Relaxed surfaces of BeSr23Zr4O32 (Cm)

Miller indices refer to the conventional cell with roughly a = 14.3 Å, b = 14.3 Å, c = 10.1 Å, beta = 90.0°. A slab's termination, or an adsorbate's site, needn't be the most stable one. Unless it was free, the lattice is the bulk crystal's, which may come from another functional.

A (001) slab (2 Be, 64 O, 46 Sr and 8 Zr atoms), relaxed in r2SCAN with the first 60 atoms held:
120
Lattice="10.1458 0 0 0.02 10.1457 0 0 0 33.5179" pbc="T T F"
O 7.652 7.637 12.676
O 2.57 2.565 12.757
Sr 2.5 0.015 13.029
Sr 0.02 2.5 13.029
O 5.143 0.039 13.115
Sr 7.732 0.046 13.08
Sr 5.104 2.569 13.142
O 0.05 5.143 13.115
Sr 2.579 5.099 13.142
O 5.13 5.12 13.122
Sr 7.679 5.097 13.139
Sr 0.061 7.732 13.08
Sr 5.112 7.669 13.139
O 0.035 0.035 13.361
O 7.651 2.57 13.511
O 2.585 7.646 13.511
Sr 5.016 0.07 15.635
O 7.648 0.425 15.628
O 5.507 2.591 15.645
Zr 7.664 2.559 15.65
Sr 0.08 5.016 15.635
Sr 5.143 5.133 15.642
O 2.602 5.501 15.645
O 0.44 7.647 15.628
Zr 2.574 7.659 15.65
Sr 0.087 0.087 15.702
O 9.78 2.546 15.72
O 7.678 4.702 15.656
O 4.717 7.669 15.656
O 2.566 9.775 15.72
O 7.611 2.535 17.798
O 2.55 7.606 17.798
Sr 7.556 0.012 18.055
Sr 5.067 2.58 18.136
Sr 2.59 5.062 18.136
Sr 0.027 7.556 18.055
O 5.077 0.037 18.195
O 0.047 5.077 18.195
O 5.134 5.124 18.166
Sr 7.665 5.07 18.171
Sr 5.085 7.655 18.171
Sr 10.107 2.499 18.44
Sr 2.519 10.102 18.44
O 7.633 7.618 18.531
O 2.542 2.537 18.587
O 10.04 10.02 18.669
Be 9.478 9.459 20.054
O 9.839 7.983 20.549
O 8.002 9.824 20.549
Sr 5.266 0.21 20.708
Zr 2.645 2.64 20.724
O 4.833 2.705 20.685
O 2.715 4.828 20.685
Sr 5.156 5.146 20.697
Sr 0.22 5.266 20.708
O 7.786 5.582 20.699
Zr 7.644 7.629 20.671
O 5.598 7.775 20.699
O 2.877 0.562 20.754
O 0.568 2.876 20.754
O 7.533 2.442 7.885
O 2.457 7.528 7.885
Sr 7.471 0.01 7.99
Sr 0.024 7.471 7.99
Sr 5.034 2.501 8.098
Sr 7.587 4.93 8.113
Sr 2.511 5.03 8.098
O 5.047 5.037 8.124
Sr 4.945 7.578 8.113
O 10.105 5.013 8.177
O 5.033 10.095 8.177
O 7.558 7.543 8.353
O 2.451 2.446 8.454
Sr 9.987 2.406 8.46
Sr 2.426 9.982 8.46
O 9.961 9.941 8.635
Be 9.376 9.358 9.962
O 9.733 7.868 10.421
O 7.887 9.717 10.421
Sr 5.194 0.121 10.632
Zr 2.564 2.559 10.636
O 4.736 2.616 10.556
O 2.625 4.731 10.556
Sr 5.072 5.062 10.61
Sr 0.131 5.194 10.632
O 7.684 5.492 10.559
Zr 7.548 7.534 10.555
O 5.507 7.673 10.559
O 2.787 0.483 10.671
O 0.489 2.786 10.671
O 7.75 7.735 22.749
O 2.664 2.659 22.833
Sr 2.601 0.143 23.176
O 5.254 0.128 23.248
Sr 7.84 0.119 23.186
Sr 0.149 2.601 23.176
O 0.139 5.254 23.248
Sr 0.135 7.84 23.186
Sr 5.154 2.656 23.269
Sr 2.666 5.149 23.269
O 5.214 5.204 23.263
Sr 7.762 5.229 23.253
Sr 5.244 7.751 23.253
O 0.133 0.133 23.519
O 7.732 2.668 23.48
O 2.683 7.727 23.48
Zr 7.749 2.663 25.488
Zr 2.679 7.743 25.488
O 7.736 0.589 25.645
O 0.604 7.735 25.645
O 5.66 2.673 25.682
O 9.814 2.699 25.677
O 7.734 4.759 25.661
O 2.684 5.655 25.682
O 4.775 7.725 25.661
O 2.718 9.808 25.677
Sr 5.217 0.123 25.839
Sr 0.133 5.217 25.839
Sr 0.15 0.149 25.916
Sr 5.216 5.206 25.88

A (001) slab (2 Be, 64 O, 46 Sr and 8 Zr atoms), relaxed in r2SCAN with the first 60 atoms held:
120
Lattice="10.1458 0 0 0.02 10.1457 0 0 0 33.4792" pbc="T T F"
Be 9.387 9.368 12.126
O 9.748 7.892 12.621
O 7.911 9.733 12.621
Zr 7.553 7.538 12.743
Sr 5.175 0.119 12.78
O 2.786 0.472 12.826
Zr 2.554 2.549 12.796
O 4.742 2.615 12.757
O 0.477 2.785 12.826
O 2.624 4.737 12.757
Sr 5.065 5.055 12.769
Sr 0.129 5.175 12.78
O 7.695 5.492 12.77
O 5.507 7.684 12.77
O 7.652 7.637 14.846
O 2.57 2.565 14.927
Sr 2.5 0.015 15.199
Sr 0.02 2.5 15.199
O 5.143 0.039 15.286
Sr 7.732 0.046 15.251
Sr 5.104 2.569 15.313
O 0.05 5.143 15.286
Sr 2.579 5.099 15.313
O 5.13 5.12 15.292
Sr 7.679 5.097 15.309
Sr 0.061 7.732 15.251
Sr 5.112 7.669 15.309
O 0.035 0.035 15.531
O 7.651 2.57 15.681
O 2.585 7.646 15.681
Sr 5.016 0.07 17.806
O 7.648 0.425 17.798
O 5.507 2.591 17.815
Zr 7.664 2.559 17.82
O 7.678 4.702 17.826
Sr 0.08 5.016 17.806
Sr 5.143 5.133 17.812
O 2.602 5.501 17.815
O 0.44 7.647 17.798
Zr 2.574 7.659 17.82
O 4.717 7.669 17.826
Sr 0.087 0.087 17.872
O 9.78 2.546 17.89
O 2.566 9.775 17.89
O 7.611 2.535 19.969
O 2.55 7.606 19.969
Sr 7.556 0.012 20.225
Sr 0.027 7.556 20.225
Sr 5.067 2.58 20.306
Sr 2.59 5.062 20.306
O 5.134 5.124 20.336
Sr 7.665 5.07 20.341
Sr 5.085 7.655 20.341
O 5.077 0.037 20.365
O 0.047 5.077 20.365
Sr 10.107 2.499 20.61
Sr 2.519 10.102 20.61
O 7.633 7.618 20.702
O 2.542 2.537 20.758
O 10.04 10.02 20.839
Sr 10.14 10.12 7.466
Sr 10.138 4.887 7.639
Sr 5.056 5.046 7.606
Sr 4.907 10.128 7.639
O 7.595 0.381 7.742
O 0.396 7.594 7.742
O 5.489 2.487 7.775
O 7.615 4.527 7.789
O 2.498 5.484 7.775
O 4.542 7.606 7.789
O 9.674 2.402 7.887
O 2.421 9.67 7.887
Zr 7.567 2.456 7.988
Zr 2.471 7.563 7.988
O 7.511 2.431 9.979
O 2.446 7.507 9.979
O 5.042 5.032 10.132
Sr 10.019 7.469 10.122
Sr 7.489 10.004 10.122
Sr 4.929 2.48 10.211
Sr 2.489 4.925 10.211
O 10.099 4.98 10.176
O 5 10.089 10.176
Sr 7.57 5.005 10.254
Sr 5.02 7.56 10.254
Sr 10.045 2.373 10.514
Sr 2.392 10.04 10.514
O 2.449 2.444 10.65
O 7.531 7.516 10.588
O 9.943 9.924 10.743
Be 9.478 9.46 22.221
O 9.841 7.986 22.701
O 8.005 9.825 22.701
Sr 5.256 0.208 22.882
O 2.858 0.564 22.916
Zr 2.645 2.64 22.922
O 4.827 2.699 22.853
O 0.569 2.857 22.916
O 2.709 4.822 22.853
Sr 5.155 5.144 22.886
Sr 0.219 5.256 22.882
O 7.781 5.583 22.861
Zr 7.639 7.624 22.863
O 5.598 7.77 22.861
O 7.751 7.735 24.942
O 2.675 2.67 25.046
Sr 7.873 0.221 25.206
Sr 0.236 7.872 25.206
Sr 2.598 0.072 25.267
O 5.268 0.13 25.288
Sr 0.077 2.598 25.267
O 5.224 5.214 25.324
O 0.14 5.268 25.288
Sr 5.273 2.65 25.371
Sr 7.783 5.127 25.359
Sr 2.661 5.268 25.371
Sr 5.142 7.773 25.359
O 7.732 2.678 25.477
O 2.694 7.727 25.477
O 0.133 0.133 25.57

A (110) slab (2 Be, 64 O, 46 Sr and 8 Zr atoms), relaxed in r2SCAN with the first 60 atoms held:
120
Lattice="10.0992 0 0 -0.0914 10.1454 0 0 0 33.7333" pbc="T T F"
Sr 7.336 0.079 12.761
O 7.79 2.623 12.818
Zr 9.93 2.631 12.81
O 7.011 7.699 12.812
O 1.936 2.551 12.889
Sr 2.376 5.095 12.917
Sr 7.407 5.167 12.858
O 4.889 5.513 12.895
O 2.725 7.625 12.891
Zr 4.863 7.656 12.885
O 4.823 9.79 12.873
Sr 2.364 0 12.981
O 9.94 4.678 12.955
O 9.831 0.435 13.165
Be 9.346 0.792 14.645
O 9.831 2.272 15.005
O 4.952 7.665 15
O 7.971 0.218 15.219
Sr 7.675 7.736 15.303
O 2.667 0.009 15.427
Sr 2.364 2.455 15.441
Sr 7.336 2.676 15.362
O 2.375 5.044 15.434
Sr 4.894 5.194 15.442
O 7.454 5.156 15.385
Sr 2.265 7.687 15.41
Sr 9.97 4.989 15.536
Sr 4.917 10.124 15.458
O 4.914 2.562 15.797
O 9.997 7.379 15.888
Sr 7.767 0.129 17.845
Sr 2.356 0.021 17.895
O 5.044 0.432 17.917
Zr 4.955 2.547 17.93
O 7.103 2.619 17.887
Sr 7.418 5.166 17.929
O 7.846 7.695 17.882
O 2.816 2.541 17.961
O 4.931 4.704 17.963
Sr 2.425 5.084 17.963
O 9.965 5.423 18.031
O 2.017 7.614 17.963
Zr 9.984 7.611 17.965
O 9.997 9.688 18.201
O 4.98 2.532 20.074
O 9.965 7.541 20.153
O 7.545 0.041 20.426
Sr 7.498 2.568 20.419
Sr 7.418 7.643 20.411
Sr 4.894 10.13 20.388
Sr 2.467 2.51 20.491
O 2.428 5.057 20.514
Sr 4.947 5.067 20.505
O 7.471 5.099 20.473
Sr 10.003 5.1 20.472
Sr 2.425 7.608 20.493
O 2.375 10.138 20.537
Sr 9.97 10.036 20.592
O 10.032 2.471 20.908
O 4.931 7.608 20.873
Sr 2.37 0.038 7.698
Sr 7.436 0.044 7.681
Sr 2.348 5.104 7.701
Sr 7.381 5.112 7.665
O 6.959 2.58 7.846
O 7.824 7.644 7.833
O 4.891 0.489 7.877
O 2.8 2.566 7.888
O 4.867 4.655 7.884
O 9.909 5.555 7.901
O 1.867 7.652 7.876
O 9.877 9.734 7.941
Zr 4.88 2.57 8.051
Zr 9.895 7.64 8.063
O 4.893 2.563 10.053
O 9.883 7.627 10.067
O 7.435 0.046 10.227
O 7.403 5.113 10.241
O 2.358 0.025 10.297
Sr 7.443 2.59 10.291
O 2.335 5.093 10.269
Sr 4.866 5.138 10.347
Sr 9.924 5.088 10.317
Sr 7.297 7.642 10.286
Sr 4.783 10.134 10.318
Sr 9.956 0.016 10.361
Sr 2.348 2.552 10.351
Sr 2.364 7.633 10.354
O 9.943 2.521 10.741
O 4.837 7.641 10.713
Sr 7.422 0.071 22.89
O 7.88 2.606 22.95
O 7.107 7.687 22.94
O 2.033 2.526 23.021
Zr 10.029 2.608 22.966
Sr 7.511 5.153 23.024
O 4.979 5.5 23.04
O 2.818 7.61 23.039
O 4.915 9.768 23.003
O 10.035 4.653 23.076
Sr 2.452 5.092 23.09
Zr 4.954 7.632 23.067
Sr 2.336 10.112 23.12
O 9.928 0.416 23.254
Be 9.421 0.754 24.749
O 9.924 2.229 25.134
O 8.044 0.191 25.245
O 5.063 7.65 25.169
O 7.531 5.083 25.447
Sr 7.883 7.753 25.375
Sr 5.099 0.032 25.487
Sr 2.546 2.411 25.541
Sr 7.395 2.638 25.472
O 2.485 4.981 25.51
Sr 4.982 5.098 25.54
O 2.713 10.132 25.466
Sr -0.036 4.972 25.641
Sr 2.249 7.71 25.561
O 5.017 2.524 25.732
O -0.012 7.231 25.775
